Relaxed structures from a DFT study of a single Cu adatom on bare α-quartz SiO2(0001), closed by siloxane bridges

They can include metastable forms and reference structures, such as a clean host or a free molecule. Learned potentials proposed many of the starting structures, and made any amorphous part.

A clean slab (H14O77Si35), relaxed in r2SCAN+rVV10 with the first 56 atoms held:
126
Lattice="12.8783 0 0 -6.4392 11.153 0 0 0 23.4" pbc="T T F"
O 4.898 0.035 2
H 0.004 0.703 2.009
O 0.299 1.628 2
H 8.283 2.296 2.009
O 8.578 3.221 2
H 3.683 3.89 2.009
O 3.978 4.815 2
H -0.916 5.483 2.009
O -0.621 6.408 2
H 7.363 7.076 2.009
O 7.658 8.001 2
H 2.764 8.669 2.009
O 3.058 9.595 2
H -1.836 10.263 2.009
H 6.634 0.006 2.192
H 2.035 1.599 2.192
H 10.314 3.192 2.192
H 5.714 4.786 2.192
H 1.115 6.379 2.192
H -3.485 7.972 2.192
H 4.794 9.565 2.192
O 7.541 0.274 2.441
O 2.942 1.867 2.441
O -1.658 3.46 2.441
O 6.621 5.053 2.441
O 2.022 6.647 2.441
O -2.578 8.24 2.441
O 5.701 9.833 2.441
Si 4.106 0.968 3.098
Si -0.493 2.562 3.098
Si 7.786 4.155 3.098
Si 3.187 5.748 3.098
Si -1.413 7.341 3.098
Si 6.866 8.935 3.098
Si 2.267 10.528 3.098
O 9.677 0.513 3.697
O 5.077 2.107 3.697
O 0.478 3.7 3.697
O 8.757 5.293 3.697
O 4.157 6.887 3.697
O -0.442 8.48 3.697
O -5.041 10.073 3.697
O -0.869 1.538 4.291
O 7.41 3.131 4.291
O 2.81 4.724 4.291
O -1.789 6.317 4.291
O 6.49 7.911 4.291
O 1.891 9.504 4.291
O -2.709 11.097 4.291
Si 10.744 0.739 4.89
Si 6.144 2.333 4.89
Si 1.545 3.926 4.89
Si -3.054 5.519 4.89
Si 5.225 7.113 4.89
Si 0.625 8.706 4.89
Si -3.974 10.299 4.89
O 6.544 0.88 5.455
O 1.945 2.473 5.455
O 10.224 4.066 5.455
O 5.625 5.66 5.455
O 1.025 7.253 5.455
O -3.574 8.846 5.455
O 4.705 10.44 5.455
O 10.154 1.574 6.134
O 5.554 3.167 6.134
O 0.955 4.761 6.134
O -3.644 6.354 6.134
O 4.634 7.947 6.134
O 0.035 9.541 6.134
O -4.564 11.134 6.134
Si 1.862 1.481 6.717
Si 10.141 3.075 6.717
Si 5.541 4.668 6.717
Si 0.942 6.261 6.717
Si -3.657 7.855 6.717
Si 4.621 9.448 6.717
Si 0.022 11.041 6.717
O 7.705 0.244 7.688
O 0.549 1.588 7.666
O 3.105 1.838 7.688
O 8.828 3.181 7.666
O -1.494 3.431 7.688
O 4.229 4.774 7.666
O 6.785 5.024 7.688
O -0.371 6.367 7.666
O 2.185 6.617 7.688
O 7.908 7.961 7.666
O -2.414 8.211 7.688
O 3.309 9.554 7.666
O 5.865 9.804 7.688
O -1.291 11.147 7.666
Si 7.831 0.32 9.303
Si 0.507 1.435 9.291
Si 3.231 1.913 9.303
Si 8.786 3.028 9.291
Si -1.368 3.506 9.303
Si 4.186 4.621 9.291
Si 6.911 5.1 9.303
Si -0.413 6.215 9.291
Si 2.311 6.693 9.303
Si 7.866 7.808 9.291
Si -2.288 8.286 9.303
Si 3.266 9.401 9.291
Si 5.991 9.88 9.303
Si -1.333 10.994 9.291
O 8.862 1.477 9.706
O 4.263 3.07 9.706
O -0.337 4.663 9.706
O 7.942 6.256 9.706
O 3.343 7.85 9.706
O -1.257 9.443 9.706
O -5.856 11.036 9.706
O 3.759 0.497 9.853
O 6.377 0.6 9.932
O -0.84 2.09 9.853
O 1.777 2.193 9.932
O 7.439 3.683 9.853
O 10.056 3.787 9.932
O 2.84 5.277 9.853
O 5.457 5.38 9.932
O -1.76 6.87 9.853
O 0.857 6.973 9.932
O 6.519 8.463 9.853
O -3.742 8.566 9.932
O 1.92 10.056 9.853
O 4.537 10.16 9.932

A clean slab (H14O77Si35), relaxed in rev-vdW-DF2 with the first 56 atoms held:
126
Lattice="12.8783 0 0 -6.4392 11.153 0 0 0 23.4" pbc="T T F"
O 4.898 0.035 2
H 0.004 0.703 2.009
O 0.299 1.628 2
H 8.283 2.296 2.009
O 8.578 3.221 2
H 3.683 3.89 2.009
O 3.978 4.815 2
H -0.916 5.483 2.009
O -0.621 6.408 2
H 7.363 7.076 2.009
O 7.658 8.001 2
H 2.764 8.669 2.009
O 3.058 9.595 2
H -1.836 10.263 2.009
H 6.634 0.006 2.192
H 2.035 1.599 2.192
H 10.314 3.192 2.192
H 5.714 4.786 2.192
H 1.115 6.379 2.192
H -3.485 7.972 2.192
H 4.794 9.565 2.192
O 7.541 0.274 2.441
O 2.942 1.867 2.441
O -1.658 3.46 2.441
O 6.621 5.053 2.441
O 2.022 6.647 2.441
O -2.578 8.24 2.441
O 5.701 9.833 2.441
Si 4.106 0.968 3.098
Si -0.493 2.562 3.098
Si 7.786 4.155 3.098
Si 3.187 5.748 3.098
Si -1.413 7.341 3.098
Si 6.866 8.935 3.098
Si 2.267 10.528 3.098
O 9.677 0.513 3.697
O 5.077 2.107 3.697
O 0.478 3.7 3.697
O 8.757 5.293 3.697
O 4.157 6.887 3.697
O -0.442 8.48 3.697
O -5.041 10.073 3.697
O -0.869 1.538 4.291
O 7.41 3.131 4.291
O 2.81 4.724 4.291
O -1.789 6.317 4.291
O 6.49 7.911 4.291
O 1.891 9.504 4.291
O -2.709 11.097 4.291
Si 10.744 0.739 4.89
Si 6.144 2.333 4.89
Si 1.545 3.926 4.89
Si -3.054 5.519 4.89
Si 5.225 7.113 4.89
Si 0.625 8.706 4.89
Si -3.974 10.299 4.89
O 6.549 0.869 5.457
O 1.95 2.462 5.457
O 10.229 4.056 5.457
O 5.63 5.649 5.457
O 1.03 7.242 5.457
O -3.569 8.835 5.457
O 4.71 10.429 5.457
O 10.152 1.563 6.155
O 5.553 3.156 6.155
O 0.953 4.749 6.155
O -3.646 6.343 6.155
O 4.633 7.936 6.155
O 0.033 9.529 6.155
O -4.566 11.123 6.155
Si 1.861 1.481 6.741
Si 10.14 3.075 6.741
Si 5.541 4.668 6.741
Si 0.941 6.261 6.741
Si -3.658 7.854 6.741
Si 4.621 9.448 6.741
Si 0.021 11.041 6.741
O 7.709 0.257 7.717
O 0.539 1.586 7.696
O 3.11 1.851 7.717
O 8.818 3.18 7.696
O -1.49 3.444 7.717
O 4.219 4.773 7.696
O 6.789 5.037 7.717
O -0.381 6.366 7.696
O 2.19 6.63 7.717
O 7.898 7.959 7.696
O -2.41 8.224 7.717
O 3.299 9.553 7.696
O 5.869 9.817 7.717
O -1.301 11.146 7.696
Si 7.827 0.325 9.345
Si 0.503 1.437 9.332
Si 3.228 1.918 9.345
Si 8.782 3.03 9.332
Si -1.371 3.511 9.345
Si 4.182 4.623 9.332
Si 6.907 5.104 9.345
Si -0.417 6.216 9.332
Si 2.308 6.698 9.345
Si 7.862 7.81 9.332
Si -2.291 8.291 9.345
Si 3.262 9.403 9.332
Si 5.988 9.884 9.345
Si -1.337 10.996 9.332
O 8.88 1.472 9.759
O 4.281 3.065 9.759
O -0.319 4.659 9.759
O 7.96 6.252 9.759
O 3.361 7.845 9.759
O -1.238 9.438 9.759
O -5.838 11.032 9.759
O 3.739 0.485 9.899
O -0.861 2.078 9.899
O 7.418 3.671 9.899
O 2.819 5.264 9.899
O -1.781 6.858 9.899
O 6.498 8.451 9.899
O 1.899 10.044 9.899
O 6.369 0.624 9.98
O 1.769 2.218 9.98
O 10.048 3.811 9.98
O 5.449 5.404 9.98
O 0.849 6.997 9.98
O -3.75 8.591 9.98
O 4.529 10.184 9.98

A clean slab (H14O77Si35), relaxed in PBEsol with the first 56 atoms held:
126
Lattice="12.8783 0 0 -6.4392 11.153 0 0 0 23.4" pbc="T T F"
O 4.898 0.035 2
H 0.004 0.703 2.009
O 0.299 1.628 2
H 8.283 2.296 2.009
O 8.578 3.221 2
H 3.683 3.89 2.009
O 3.978 4.815 2
H -0.916 5.483 2.009
O -0.621 6.408 2
H 7.363 7.076 2.009
O 7.658 8.001 2
H 2.764 8.669 2.009
O 3.058 9.595 2
H -1.836 10.263 2.009
H 6.634 0.006 2.192
H 2.035 1.599 2.192
H 10.314 3.192 2.192
H 5.714 4.786 2.192
H 1.115 6.379 2.192
H -3.485 7.972 2.192
H 4.794 9.565 2.192
O 7.541 0.274 2.441
O 2.942 1.867 2.441
O -1.658 3.46 2.441
O 6.621 5.053 2.441
O 2.022 6.647 2.441
O -2.578 8.24 2.441
O 5.701 9.833 2.441
Si 4.106 0.968 3.098
Si -0.493 2.562 3.098
Si 7.786 4.155 3.098
Si 3.187 5.748 3.098
Si -1.413 7.341 3.098
Si 6.866 8.935 3.098
Si 2.267 10.528 3.098
O 9.677 0.513 3.697
O 5.077 2.107 3.697
O 0.478 3.7 3.697
O 8.757 5.293 3.697
O 4.157 6.887 3.697
O -0.442 8.48 3.697
O -5.041 10.073 3.697
O -0.869 1.538 4.291
O 7.41 3.131 4.291
O 2.81 4.724 4.291
O -1.789 6.317 4.291
O 6.49 7.911 4.291
O 1.891 9.504 4.291
O -2.709 11.097 4.291
Si 10.744 0.739 4.89
Si 6.144 2.333 4.89
Si 1.545 3.926 4.89
Si -3.054 5.519 4.89
Si 5.225 7.113 4.89
Si 0.625 8.706 4.89
Si -3.974 10.299 4.89
O 6.55 0.881 5.473
O 1.95 2.474 5.473
O 10.229 4.068 5.473
O 5.63 5.661 5.473
O 1.03 7.254 5.473
O -3.569 8.848 5.473
O 4.71 10.441 5.473
O 10.147 1.574 6.141
O 5.548 3.167 6.141
O 0.948 4.76 6.141
O -3.651 6.353 6.141
O 4.628 7.947 6.141
O 0.028 9.54 6.141
O -4.571 11.133 6.141
Si 1.866 1.48 6.743
Si 10.144 3.074 6.743
Si 5.545 4.667 6.743
Si 0.946 6.26 6.743
Si -3.654 7.854 6.743
Si 4.625 9.447 6.743
Si 0.026 11.04 6.743
O 7.718 0.236 7.716
O 0.549 1.581 7.699
O 3.118 1.829 7.716
O 8.828 3.174 7.699
O -1.481 3.422 7.716
O 4.228 4.767 7.699
O 6.798 5.016 7.716
O -0.371 6.361 7.699
O 2.198 6.609 7.716
O 7.908 7.954 7.699
O -2.401 8.202 7.716
O 3.308 9.547 7.699
O 5.878 9.796 7.716
O -1.291 11.14 7.699
Si 7.837 0.307 9.34
Si 0.516 1.424 9.331
Si 3.238 1.901 9.34
Si 8.795 3.017 9.331
Si -1.362 3.494 9.34
Si 4.195 4.61 9.331
Si 6.917 5.087 9.34
Si -0.404 6.204 9.331
Si 2.318 6.68 9.34
Si 7.875 7.797 9.331
Si -2.282 8.274 9.34
Si 3.275 9.39 9.331
Si 5.997 9.867 9.34
Si -1.324 10.983 9.331
O 8.882 1.46 9.754
O 4.282 3.053 9.754
O -0.317 4.646 9.754
O 7.962 6.24 9.754
O 3.362 7.833 9.754
O -1.237 9.426 9.754
O -5.836 11.02 9.754
O 3.758 0.476 9.902
O -0.841 2.07 9.902
O 7.438 3.663 9.902
O 2.838 5.256 9.902
O -1.761 6.85 9.902
O 6.518 8.443 9.902
O 1.918 10.036 9.902
O 6.383 0.6 9.984
O 1.783 2.193 9.984
O 10.062 3.786 9.984
O 5.463 5.38 9.984
O 0.864 6.973 9.984
O -3.736 8.566 9.984
O 4.543 10.159 9.984
